Relaxed structures from a DFT study of Al on Zn's site next to a vacancy of In in InGaZnO4 (P2/m)

They can include metastable forms and reference structures, such as a clean host or a free molecule. Learned potentials proposed many of the starting structures, and made any amorphous part.

A periodic cell (AlGa24In23O96Zn23, charge -2), relaxed in r2SCAN:
167
Lattice="-9.5138 3.2959 -8.5977 -2.0024 -9.8877 8.5977 -7.7605 6.5918 8.5977" pbc="T T T"
O -11.439 4.928 -5.44
O -8.616 3.292 -5.322
In -7.636 1.652 -4.282
In -10.523 3.313 -4.291
In -10.518 -0.002 -4.232
O -6.655 -0.009 -3.289
O -12.421 3.31 -3.308
O -9.564 -1.673 -3.172
O -9.568 1.659 -3.176
Zn -12.467 0.009 -1.289
Zn -6.69 -0.011 -1.295
Zn -12.488 3.328 -1.335
Zn -6.709 3.301 -1.287
Zn -12.447 6.594 -1.295
Ga -9.565 -1.655 -1.224
Ga -9.579 1.654 -1.222
Ga -3.808 1.651 -1.229
Ga -9.574 4.946 -1.231
Ga -15.344 8.246 -1.228
O -10.485 -0.013 -1.084
O -4.689 -0.025 -1.062
O -10.51 3.303 -1.082
O -10.478 -3.303 -1.016
O -7.719 -1.674 -0.951
O -7.724 1.639 -0.967
O -13.488 1.667 -0.939
O -13.49 4.973 -0.858
O -9.586 1.653 0.842
O -3.756 -1.655 0.877
O -9.548 -1.63 0.913
O -6.772 -0.013 0.944
O -3.803 1.639 0.867
O -9.577 4.925 0.86
O -15.338 4.973 0.916
O -15.332 8.207 0.913
O -9.543 -4.928 0.957
O -12.558 -3.297 1.017
O -6.78 -3.294 1.019
O -12.548 0 1.001
O -1.065 -0.022 1.003
O -12.564 3.292 1.034
O -6.818 3.295 0.981
O -12.535 6.588 1.08
Ga -7.699 -4.94 1.239
Ga -13.476 -1.649 1.246
Ga -7.695 -1.639 1.241
Ga -13.467 1.646 1.231
Ga -7.723 1.641 1.243
Ga -13.474 4.949 1.219
Zn -10.577 -6.586 1.291
Zn -10.576 -3.284 1.308
Zn -4.803 -3.295 1.294
Ga -1.939 -1.659 1.286
Zn -10.569 0.015 1.335
Zn -4.808 -0.003 1.288
Zn -10.588 3.294 1.298
Zn -16.345 6.59 1.354
O -7.858 1.456 3.076
O -7.849 5.126 3.096
O -7.699 -4.933 3.181
O -1.945 -1.67 3.189
O -13.447 -1.632 3.165
O -7.7 -1.647 3.165
O -4.855 -0.017 3.247
O -13.464 1.642 3.17
O -4.622 3.299 3.209
O -13.483 4.932 3.169
O -13.481 8.244 3.172
O -10.614 -3.28 3.285
O -4.844 -3.297 3.272
O -10.625 0.009 3.297
O -16.372 3.292 3.274
O -10.618 3.29 3.266
O -16.391 6.587 3.316
O -10.617 6.58 3.307
In -6.756 -6.59 4.302
In -9.642 -4.932 4.299
In -3.888 -4.942 4.321
In -12.536 -3.289 4.283
In -6.76 -3.269 4.301
In -15.466 -1.695 4.327
In -9.627 -1.624 4.297
In -3.906 -1.623 4.31
In -12.517 -0.007 4.302
In -6.761 0.116 4.286
In -15.406 1.616 4.293
In -9.571 1.683 4.294
In -3.955 1.692 4.31
In -12.5 3.282 4.291
In -15.392 4.927 4.307
In -9.569 4.899 4.3
In -12.51 6.581 4.295
O -8.664 -6.584 5.306
O -2.9 -6.594 5.308
O -8.666 -3.284 5.309
O -2.925 -3.282 5.318
O -14.41 -0.016 5.309
O -8.664 -0.004 5.341
O -14.415 3.271 5.303
O -5.808 -8.236 5.418
O -11.565 -4.932 5.415
O -5.811 -4.934 5.419
O -14.383 -3.301 5.351
O -11.562 -1.65 5.427
O -5.825 -1.638 5.413
O -17.329 1.643 5.43
O -11.571 1.632 5.432
O -11.575 4.935 5.418
O -5.69 1.457 5.524
O -8.914 3.287 5.499
Al -8.73 3.291 7.24
Zn -2.941 -6.598 7.292
Zn -8.708 -3.284 7.301
Ga -5.822 -1.64 7.344
Zn -14.468 -0.024 7.274
Zn -8.705 0.008 7.299
Ga -5.839 1.643 7.35
Ga -11.545 1.652 7.35
Zn -14.458 3.276 7.282
Ga -11.54 4.922 7.341
Zn -8.703 6.583 7.308
Ga -5.812 -4.94 7.376
Ga -11.572 -1.649 7.359
Ga -17.329 1.64 7.354
O -6.728 -6.59 7.534
O -6.723 -3.285 7.538
O -6.916 3.294 7.538
O -9.728 -4.933 7.635
O -3.954 -4.949 7.643
O -12.479 -3.284 7.575
O -12.471 0.008 7.585
O -9.65 1.768 7.64
O -12.474 3.287 7.573
O -9.645 4.815 7.628
O -3.956 -8.247 7.662
O -9.734 -1.621 7.675
O -18.262 0.023 7.663
O -6.754 -0.018 7.651
O -15.481 1.629 7.681
O -15.476 -1.664 7.751
O -5.796 -4.933 9.464
O -11.557 -1.657 9.542
O -5.793 -1.662 9.534
O -11.519 1.645 9.493
O -8.785 -3.286 9.56
O -8.821 0.017 9.621
O -8.794 3.293 9.575
O -14.546 0.006 9.65
Ga -3.97 -8.238 9.837
Ga -15.466 -1.655 9.821
Ga -9.709 -1.659 9.845
Zn -6.85 -6.589 9.937
Ga -9.726 -4.941 9.857
Zn -12.56 -3.317 9.932
Zn -6.822 -3.306 9.906
Zn -12.568 -0.003 9.902
Zn -6.818 -0.008 9.884
Ga -9.698 1.654 9.887
O -9.696 -1.649 11.775
O -9.704 1.663 11.795
O -6.862 -3.295 11.869
O -12.605 0.002 11.886
In -8.76 -3.419 12.905
In -11.623 -1.672 12.895
In -8.756 -0.034 12.9
O -10.666 -3.294 13.947
O -7.687 -4.76 14.142

A periodic cell (AlGa24In23O96Zn23, charge -1, net moment 1 μB), relaxed in HSEsol:
167
Lattice="-9.4319 3.2695 -8.5301 -1.9852 -9.8084 8.5301 -7.6937 6.5389 8.5301" pbc="T T T"
O -11.395 4.9 -5.364
O -8.544 3.268 -5.275
In -7.568 1.637 -4.257
In -10.421 3.271 -4.254
In -10.423 -0.007 -4.195
O -6.594 -0.001 -3.267
O -12.289 3.229 -3.252
O -9.475 1.638 -3.151
O -9.478 -1.66 -3.147
Zn -12.359 -0.006 -1.283
Zn -6.631 -0.007 -1.286
Zn -12.366 3.275 -1.281
Zn -6.677 3.275 -1.312
Zn -12.346 6.54 -1.279
Ga -9.485 -1.642 -1.212
Ga -9.495 1.635 -1.21
Ga -3.775 1.637 -1.247
Ga -9.495 4.907 -1.222
Ga -15.215 8.176 -1.23
O -10.399 -0.014 -1.071
O -10.406 3.273 -1.069
O -10.398 -3.275 -1.01
O -4.645 -0.009 -1.041
O -7.652 -1.651 -0.935
O -13.37 1.631 -0.913
O -7.654 1.628 -0.945
O -13.369 4.924 -0.877
O -9.507 1.635 0.843
O -9.47 -4.891 0.942
O -9.468 -1.619 0.907
O -3.728 -1.633 0.88
O -3.782 1.646 0.905
O -15.2 4.935 0.897
O -9.502 4.897 0.85
O -15.197 8.146 0.897
O -12.457 -3.27 1.046
O -6.723 -3.263 1.018
O -12.447 -0.013 1.026
O -6.711 -0.009 0.954
O -1.055 -0.007 1.02
O -12.455 3.264 1.019
O -6.777 3.274 1
O -12.431 6.537 1.051
Ga -7.637 -4.894 1.222
Ga -13.367 -1.639 1.246
Ga -7.629 -1.624 1.232
Ga -13.354 1.628 1.227
Ga -7.665 1.622 1.241
Ga -13.356 4.908 1.212
Zn -10.484 -6.535 1.282
Zn -10.485 -3.257 1.301
Zn -4.762 -3.267 1.281
Ga -1.922 -1.64 1.274
Zn -10.48 0.01 1.332
Zn -4.767 -0.003 1.295
Zn -10.49 3.27 1.301
Zn -16.197 6.539 1.343
O -7.633 -1.632 3.147
O -7.778 1.453 3.068
O -4.637 3.274 3.146
O -13.362 4.897 3.144
O -7.776 5.089 3.082
O -13.363 8.175 3.141
O -7.636 -4.893 3.15
O -4.805 -3.275 3.25
O -1.924 -1.662 3.167
O -13.387 -1.633 3.171
O -4.792 -0.007 3.249
O -13.347 1.636 3.152
O -10.529 -3.251 3.268
O -10.529 0.011 3.282
O -16.229 3.275 3.254
O -10.52 3.27 3.253
O -16.248 6.536 3.29
O -10.526 6.529 3.29
In -6.699 -6.536 4.241
In -9.559 -4.89 4.258
In -3.85 -4.909 4.266
In -12.422 -3.262 4.263
In -6.703 -3.244 4.26
In -9.542 -1.609 4.267
In -3.867 -1.637 4.276
In -12.398 0.01 4.269
In -6.704 0.103 4.254
In -15.268 1.632 4.261
In -9.481 1.677 4.274
In -12.385 3.266 4.265
In -15.256 4.896 4.273
In -9.483 4.865 4.279
In -12.401 6.531 4.26
In -15.288 -1.598 4.378
In -3.875 1.599 4.36
O -8.585 -6.53 5.246
O -2.879 -6.54 5.258
O -14.309 -3.274 5.274
O -8.59 -3.261 5.26
O -2.898 -3.276 5.271
O -14.261 0.036 5.295
O -8.586 -0.004 5.296
O -14.285 3.262 5.259
O -5.76 -8.157 5.366
O -11.474 -4.896 5.363
O -5.761 -4.904 5.364
O -11.474 -1.633 5.377
O -5.768 -1.629 5.369
O -5.645 1.484 5.449
O -17.176 1.631 5.381
O -11.467 1.627 5.388
O -11.477 4.909 5.379
O -8.854 3.271 5.479
Zn -2.921 -6.545 7.225
Zn -8.631 -3.259 7.238
Zn -8.626 0.008 7.241
Zn -14.331 3.262 7.224
Al -8.658 3.272 7.216
Zn -8.629 6.541 7.246
Ga -5.762 -4.896 7.288
Ga -11.472 -1.636 7.302
Ga -5.768 -1.63 7.289
Zn -14.332 -0.001 7.255
Ga -17.184 1.63 7.296
Ga -11.444 1.646 7.291
Ga -5.786 1.636 7.284
Ga -11.442 4.892 7.287
O -6.679 -6.536 7.496
O -12.381 -3.258 7.479
O -6.659 -3.267 7.484
O -12.352 0.012 7.529
O -12.363 3.269 7.515
O -6.842 3.27 7.47
O -3.934 -8.175 7.625
O -9.645 -4.894 7.578
O -3.934 -4.917 7.611
O -9.646 -1.613 7.611
O -18.103 0.016 7.58
O -6.681 -0.011 7.566
O -15.352 1.634 7.627
O -9.568 1.746 7.589
O -9.566 4.8 7.585
O -15.344 -1.645 7.663
O -5.762 -4.909 9.432
O -11.42 1.637 9.422
O -8.705 -3.26 9.493
O -11.457 -1.652 9.455
O -5.751 -1.646 9.459
O -8.737 0.015 9.54
O -8.712 3.273 9.472
O -14.424 0.007 9.562
Zn -6.823 -6.534 9.692
Ga -15.334 -1.639 9.739
Ga -3.94 -8.169 9.771
Ga -9.653 -4.889 9.783
Zn -6.764 -3.273 9.843
Ga -9.622 -1.644 9.762
Zn -12.453 -0.002 9.815
Zn -6.757 0 9.809
Ga -9.61 1.641 9.8
Zn -12.458 -3.286 9.864
O -9.609 -1.629 11.68
O -9.612 1.652 11.696
O -6.782 -3.274 11.799
O -12.496 -0.001 11.784
In -8.687 -3.373 12.801
In -11.521 -1.655 12.781
In -8.679 -0.028 12.798
O -10.574 -3.253 13.833
O -7.627 -4.753 13.998

A periodic cell (AlGa24In23O96Zn23, charge -2), relaxed in HSEsol:
167
Lattice="-9.4319 3.2695 -8.5301 -1.9852 -9.8084 8.5301 -7.6937 6.5389 8.5301" pbc="T T T"
O -11.337 4.888 -5.393
O -8.54 3.266 -5.275
In -7.57 1.639 -4.251
In -10.43 3.285 -4.261
In -10.427 -0.002 -4.199
O -6.601 -0.009 -3.271
O -12.311 3.279 -3.292
O -9.482 -1.659 -3.153
O -9.485 1.645 -3.157
Zn -12.359 0.009 -1.284
Zn -6.635 -0.01 -1.289
Zn -12.379 3.3 -1.331
Zn -6.651 3.274 -1.281
Zn -12.34 6.54 -1.287
Ga -9.484 -1.641 -1.217
Ga -9.496 1.641 -1.216
Ga -3.775 1.638 -1.222
Ga -9.492 4.905 -1.224
Ga -15.211 8.181 -1.22
O -10.394 -0.012 -1.082
O -4.652 -0.022 -1.058
O -10.419 3.276 -1.079
O -10.388 -3.276 -1.013
O -7.657 1.626 -0.958
O -7.652 -1.66 -0.942
O -13.369 1.654 -0.93
O -13.37 4.93 -0.85
O -9.505 1.639 0.835
O -9.463 -4.887 0.946
O -9.468 -1.615 0.904
O -3.729 -1.642 0.87
O -6.717 -0.012 0.941
O -3.771 1.625 0.857
O -15.205 4.932 0.908
O -9.496 4.884 0.852
O -15.2 8.144 0.906
O -12.45 -3.269 1.013
O -6.725 -3.267 1.015
O -12.439 0 0.997
O -1.054 -0.018 0.999
O -12.454 3.265 1.032
O -6.761 3.268 0.981
O -12.428 6.535 1.076
Ga -7.634 -4.9 1.232
Ga -13.359 -1.635 1.238
Ga -7.631 -1.625 1.234
Ga -13.349 1.632 1.223
Ga -7.658 1.628 1.237
Ga -13.356 4.908 1.212
Zn -10.485 -6.532 1.283
Zn -10.485 -3.256 1.301
Zn -4.764 -3.269 1.286
Ga -1.924 -1.642 1.27
Zn -10.478 0.016 1.332
Zn -4.768 -0.002 1.28
Zn -10.495 3.267 1.296
Zn -16.201 6.538 1.344
O -13.327 -1.619 3.144
O -7.635 -1.636 3.145
O -7.797 1.435 3.058
O -13.349 1.63 3.148
O -13.367 4.893 3.149
O -7.789 5.094 3.077
O -7.634 -4.894 3.16
O -1.925 -1.661 3.159
O -4.812 -0.019 3.225
O -4.564 3.272 3.184
O -13.365 8.177 3.152
O -10.522 -3.253 3.266
O -4.804 -3.271 3.251
O -10.532 0.01 3.28
O -16.23 3.266 3.253
O -10.523 3.263 3.252
O -16.251 6.535 3.291
O -10.526 6.527 3.29
In -6.698 -6.537 4.269
In -9.559 -4.892 4.266
In -3.854 -4.902 4.283
In -12.428 -3.263 4.25
In -6.702 -3.244 4.268
In -15.33 -1.68 4.292
In -9.544 -1.611 4.265
In -3.871 -1.612 4.272
In -12.409 -0.007 4.268
In -6.702 0.111 4.252
In -15.273 1.604 4.259
In -9.489 1.669 4.271
In -3.917 1.676 4.276
In -12.392 3.256 4.257
In -15.26 4.888 4.271
In -9.487 4.86 4.276
In -12.403 6.529 4.261
O -8.59 -6.531 5.258
O -2.874 -6.538 5.257
O -14.258 -3.275 5.305
O -8.592 -3.259 5.262
O -2.9 -3.256 5.267
O -14.285 -0.014 5.261
O -8.589 -0.007 5.296
O -14.292 3.245 5.255
O -5.758 -8.169 5.372
O -11.464 -4.894 5.368
O -5.76 -4.895 5.371
O -11.462 -1.637 5.382
O -5.772 -1.628 5.366
O -17.179 1.634 5.382
O -11.476 1.618 5.386
O -11.48 4.896 5.373
O -5.632 1.433 5.478
O -8.856 3.261 5.475
Zn -2.916 -6.543 7.229
Zn -8.633 -3.259 7.241
Zn -14.345 -0.024 7.212
Zn -8.629 0.004 7.24
Zn -14.336 3.25 7.221
Al -8.659 3.265 7.211
Zn -8.626 6.534 7.248
Ga -5.761 -4.9 7.315
Ga -11.473 -1.637 7.3
Ga -5.77 -1.626 7.284
Ga -17.18 1.627 7.293
Ga -11.452 1.637 7.29
Ga -5.786 1.629 7.291
Ga -11.446 4.884 7.281
O -6.67 -6.536 7.471
O -12.371 -3.259 7.512
O -6.665 -3.258 7.474
O -12.365 0.006 7.523
O -12.368 3.26 7.51
O -6.844 3.268 7.474
O -3.921 -8.178 7.602
O -9.644 -4.895 7.578
O -3.919 -4.908 7.583
O -9.649 -1.611 7.618
O -18.104 0.022 7.599
O -6.694 -0.017 7.587
O -15.347 1.616 7.622
O -9.574 1.741 7.587
O -9.569 4.789 7.575
O -15.341 -1.652 7.692
O -5.746 -4.893 9.387
O -11.426 1.632 9.42
O -8.71 -3.262 9.49
O -11.459 -1.645 9.466
O -5.743 -1.648 9.455
O -8.718 3.267 9.472
O -14.423 0.006 9.58
O -8.743 0.013 9.55
Ga -15.332 -1.641 9.747
Ga -3.936 -8.169 9.762
Ga -9.643 -4.902 9.782
Zn -6.763 -3.279 9.83
Ga -9.625 -1.648 9.769
Zn -12.461 -0.005 9.828
Zn -6.758 -0.008 9.809
Ga -9.616 1.637 9.804
Zn -6.789 -6.536 9.858
Zn -12.451 -3.292 9.86
O -9.614 -1.633 11.686
O -9.618 1.654 11.699
O -6.802 -3.265 11.779
O -12.497 0.001 11.798
In -8.684 -3.387 12.802
In -11.523 -1.658 12.793
In -8.68 -0.032 12.796
O -10.574 -3.263 13.834
O -7.614 -4.709 14.028
